Relaxed structures: Fm-3m K2Te(111) on I41/amd ZrSiO4(100)

4 cells of K2Te(111) on 3 of ZrSiO4(100), with [10-1] along [001]; the film is strained by +4.2% and −0.5% in the plane and −1.3% along its normal. The learned potential PET-MAD placed the film on the substrate, for up to three pairs of terminations. DFT then relaxed up to 6 Å on each side of the interface, with the rest of the substrate held and the rest of the film rigid, and the same atoms of each slab alone.

The interface (32 K, 144 O, 36 Si, 16 Te and 36 Zr atoms), relaxed in r2SCAN+rVV10:
264
Lattice="5.9897 0 0 0 19.8164 0 0 0 50.4" pbc="T T F"
O 5.731 -0.002 6.661
O 4.749 3.301 6.662
O 5.731 6.604 6.661
O 4.749 9.906 6.662
O 5.731 13.209 6.661
O 4.749 16.512 6.662
O 3.387 1.187 7.706
O 1.107 2.111 7.705
Si 5.958 3.301 7.72
O 1.106 4.492 7.704
O 3.385 5.413 7.704
Si 4.524 6.603 7.72
O 3.387 7.793 7.706
O 1.107 8.716 7.705
Si 5.958 9.906 7.72
O 1.106 11.097 7.704
O 3.385 12.019 7.704
Si 4.524 13.208 7.72
O 3.387 14.398 7.706
O 1.107 15.322 7.705
Si 5.958 16.512 7.72
O 1.106 17.703 7.704
O 3.385 18.624 7.704
Si 4.524 19.813 7.72
Zr 3.065 3.301 7.882
Zr 1.425 6.603 7.88
Zr 3.065 9.906 7.882
Zr 1.425 13.209 7.88
Zr 3.065 16.512 7.882
Zr 1.425 19.814 7.88
O 5.503 -0.002 9.068
O 4.981 3.302 9.068
O 5.503 6.603 9.068
O 4.981 9.907 9.068
O 5.503 13.209 9.068
O 4.981 16.513 9.068
O 1.899 -0.001 9.918
O 2.592 3.302 9.918
O 1.899 6.604 9.918
O 2.592 9.908 9.918
O 1.899 13.21 9.918
O 2.592 16.513 9.918
Si 2.987 -0.001 11.134
Zr 5.971 0 11.132
O 4.055 1.22 11.138
O 0.436 2.082 11.139
Si 1.505 3.302 11.135
Zr 4.512 3.302 11.131
O 0.436 4.522 11.139
O 4.056 5.385 11.14
Si 2.987 6.604 11.134
Zr 5.971 6.605 11.132
O 4.055 7.825 11.138
O 0.436 8.687 11.139
Si 1.505 9.907 11.135
Zr 4.512 9.908 11.131
O 0.436 11.127 11.139
O 4.056 11.99 11.14
Si 2.987 13.21 11.134
Zr 5.971 13.211 11.132
O 4.055 14.431 11.138
O 0.436 15.293 11.139
Si 1.505 16.513 11.135
Zr 4.512 16.514 11.131
O 0.436 17.733 11.139
O 4.056 18.596 11.14
O 1.922 0 12.353
O 2.571 3.303 12.353
O 1.922 6.606 12.353
O 2.571 9.908 12.353
O 1.922 13.211 12.353
O 2.571 16.514 12.353
O 5.565 0 13.22
O 4.917 3.303 13.22
O 5.565 6.606 13.22
O 4.917 9.908 13.22
O 5.565 13.211 13.22
O 4.917 16.514 13.22
Zr 1.497 0 14.438
Si 4.492 0 14.438
O 3.419 1.218 14.438
O 1.073 2.085 14.438
Si 0 3.303 14.438
Zr 2.995 3.303 14.438
O 1.073 4.521 14.438
O 3.419 5.387 14.438
Zr 1.497 6.606 14.438
Si 4.492 6.606 14.438
O 3.419 7.824 14.438
O 1.073 8.69 14.438
Si 0 9.908 14.438
Zr 2.995 9.908 14.438
O 1.073 11.126 14.438
O 3.419 11.993 14.438
Zr 1.497 13.211 14.438
Si 4.492 13.211 14.438
O 3.419 14.429 14.438
O 1.073 15.296 14.438
Si 0 16.514 14.438
Zr 2.995 16.514 14.438
O 1.073 17.732 14.438
O 3.419 18.598 14.438
O 5.565 0 15.656
O 4.917 3.303 15.656
O 5.565 6.606 15.656
O 4.917 9.908 15.656
O 5.565 13.211 15.656
O 4.917 16.514 15.656
O 1.922 0 16.523
O 2.571 3.303 16.523
O 1.922 6.606 16.523
O 2.571 9.908 16.523
O 1.922 13.211 16.523
O 2.571 16.514 16.523
Zr 0 0 17.741
Si 2.995 0 17.741
O 4.068 1.218 17.741
O 0.424 2.085 17.741
Si 1.497 3.303 17.741
Zr 4.492 3.303 17.741
O 0.424 4.521 17.741
O 4.068 5.387 17.741
Zr 0 6.606 17.741
Si 2.995 6.606 17.741
O 4.068 7.824 17.741
O 0.424 8.69 17.741
Si 1.497 9.908 17.741
Zr 4.492 9.908 17.741
O 0.424 11.126 17.741
O 4.068 11.993 17.741
Zr 0 13.211 17.741
Si 2.995 13.211 17.741
O 4.068 14.429 17.741
O 0.424 15.296 17.741
Si 1.497 16.514 17.741
Zr 4.492 16.514 17.741
O 0.424 17.732 17.741
O 4.068 18.598 17.741
O 1.922 0 18.959
O 2.571 3.303 18.959
O 1.922 6.606 18.959
O 2.571 9.908 18.959
O 1.922 13.211 18.959
O 2.571 16.514 18.959
O 5.565 0 19.825
O 4.917 3.303 19.825
O 5.565 6.606 19.825
O 4.917 9.908 19.825
O 5.565 13.211 19.825
O 4.917 16.514 19.825
O 1.064 2.081 21.036
Si 0.003 3.304 21.028
Zr 2.977 3.301 21.037
O 1.066 4.524 21.03
O 3.434 5.376 21.033
Zr 1.511 6.615 21.031
Si 4.495 6.602 21.038
O 3.426 7.819 21.033
O 3.425 11.996 21.033
Zr 1.505 13.202 21.023
Si 4.493 13.214 21.039
O 3.432 14.441 21.031
O 1.062 15.293 21.039
Zr 2.975 16.515 21.042
Si 5.983 16.512 21.043
O 1.062 17.732 21.046
O 3.431 18.595 21.048
Si 4.504 -0.001 21.053
O 3.432 1.219 21.05
O 1.055 8.687 21.051
Zr 2.988 9.907 21.058
Si 5.965 9.907 21.073
O 1.052 11.13 21.052
Zr 1.512 19.814 21.052
O 4.904 3.304 22.244
O 5.58 6.594 22.258
O 4.886 9.899 22.293
O 5.574 13.228 22.262
O 4.901 16.518 22.268
O 5.588 19.811 22.274
O 2.519 3.299 23.107
O 1.981 6.58 23.086
O 2.516 9.903 23.102
O 1.981 13.234 23.074
O 2.521 16.516 23.122
O 1.951 19.813 23.118
Zr 4.468 3.291 24.251
Zr 0.051 6.597 24.286
Zr 0.064 13.199 24.29
Zr 4.451 16.527 24.304
Zr 0.035 0.014 24.352
Si 2.967 0.007 24.425
O 4.095 1.199 24.371
O 0.413 4.492 24.424
O 4.106 5.399 24.443
Si 2.971 6.592 24.404
O 0.368 8.7 24.428
Si 1.47 9.913 24.365
O 0.37 11.117 24.353
O 4.094 12.023 24.44
Si 2.968 13.206 24.378
O 0.404 15.311 24.398
Si 1.535 16.495 24.445
O 4.089 18.621 24.398
O 0.402 2.121 24.478
Si 1.55 3.305 24.451
O 4.093 7.783 24.451
Zr 4.404 9.902 24.453
O 4.098 14.404 24.493
O 0.399 17.693 24.549
O 1.786 0.017 25.521
O 2.769 3.291 25.51
O 1.784 6.63 25.483
O 2.581 9.898 25.511
O 1.801 13.172 25.482
O 2.73 16.518 25.536
K 1.667 8.338 27.411
K 1.524 18.123 27.427
K 3.63 13.514 27.459
Te 4.739 10.052 27.84
K 3.827 3.473 27.885
Te 4.538 0.055 28.079
Te 0.848 5.059 28.513
Te 0.664 14.971 28.482
K 1.219 1.677 29.345
K 1.221 11.729 29.36
K 4.171 6.857 29.452
K 4.014 16.719 29.494
K 4.185 0.201 31.797
K 1.19 5.155 31.797
K 4.185 10.109 31.797
K 1.19 15.063 31.797
Te 1.19 1.834 32.934
Te 4.185 6.788 32.934
Te 1.19 11.742 32.934
Te 4.185 16.696 32.934
K 4.183 3.465 34.071
K 1.188 8.419 34.071
K 4.183 13.373 34.071
K 1.188 18.327 34.071
K 1.19 1.852 36.431
K 4.185 6.806 36.431
K 1.19 11.761 36.431
K 4.185 16.715 36.431
Te 4.185 3.485 37.568
Te 1.19 8.44 37.568
Te 4.185 13.394 37.568
Te 1.19 18.348 37.568
K 4.183 0.162 38.705
K 1.188 5.116 38.705
K 4.183 10.07 38.705
K 1.188 15.024 38.705
K 4.195 3.517 41.049
K 1.2 8.471 41.049
K 4.195 13.425 41.049
K 1.2 18.379 41.049
Te 4.186 0.188 42.229
Te 1.192 5.142 42.229
Te 4.186 10.097 42.229
Te 1.192 15.051 42.229
K 1.19 1.825 43.285
K 4.185 6.779 43.285
K 1.19 11.733 43.285
K 4.185 16.688 43.285

The strained slab of Fm-3m K2Te(111) alone (32 K and 16 Te atoms), relaxed in r2SCAN+rVV10:
48
Lattice="5.9897 0 0 0 19.8164 0 0 0 30.24" pbc="T T F"
K 4.122 3.321 7.124
K 1.118 8.279 7.113
K 4.13 13.23 7.126
K 1.12 18.185 7.118
Te 4.122 0.001 8.136
Te 1.132 4.956 8.135
Te 4.12 9.909 8.133
Te 1.137 14.863 8.137
K 1.145 1.645 9.299
K 4.125 6.597 9.301
K 1.144 11.555 9.3
K 4.127 16.507 9.3
K 4.143 0.047 11.639
K 1.149 5.001 11.639
K 4.143 9.956 11.639
K 1.149 14.91 11.639
Te 1.149 1.681 12.776
Te 4.143 6.635 12.776
Te 1.149 11.589 12.776
Te 4.143 16.543 12.776
K 4.141 3.311 13.913
K 1.147 8.265 13.913
K 4.141 13.219 13.913
K 1.147 18.173 13.913
K 1.149 1.699 16.273
K 4.143 6.653 16.273
K 1.149 11.607 16.273
K 4.143 16.561 16.273
Te 4.143 3.332 17.41
Te 1.149 8.286 17.41
Te 4.143 13.24 17.41
Te 1.149 18.194 17.41
K 4.141 0.008 18.547
K 1.147 4.962 18.547
K 4.141 9.916 18.547
K 1.147 14.871 18.547
K 4.154 3.363 20.892
K 1.159 8.317 20.892
K 4.154 13.271 20.892
K 1.159 18.226 20.892
Te 4.145 0.035 22.071
Te 1.15 4.989 22.071
Te 4.145 9.943 22.071
Te 1.15 14.897 22.071
K 1.149 1.672 23.127
K 4.143 6.626 23.127
K 1.149 11.58 23.127
K 4.143 16.534 23.127
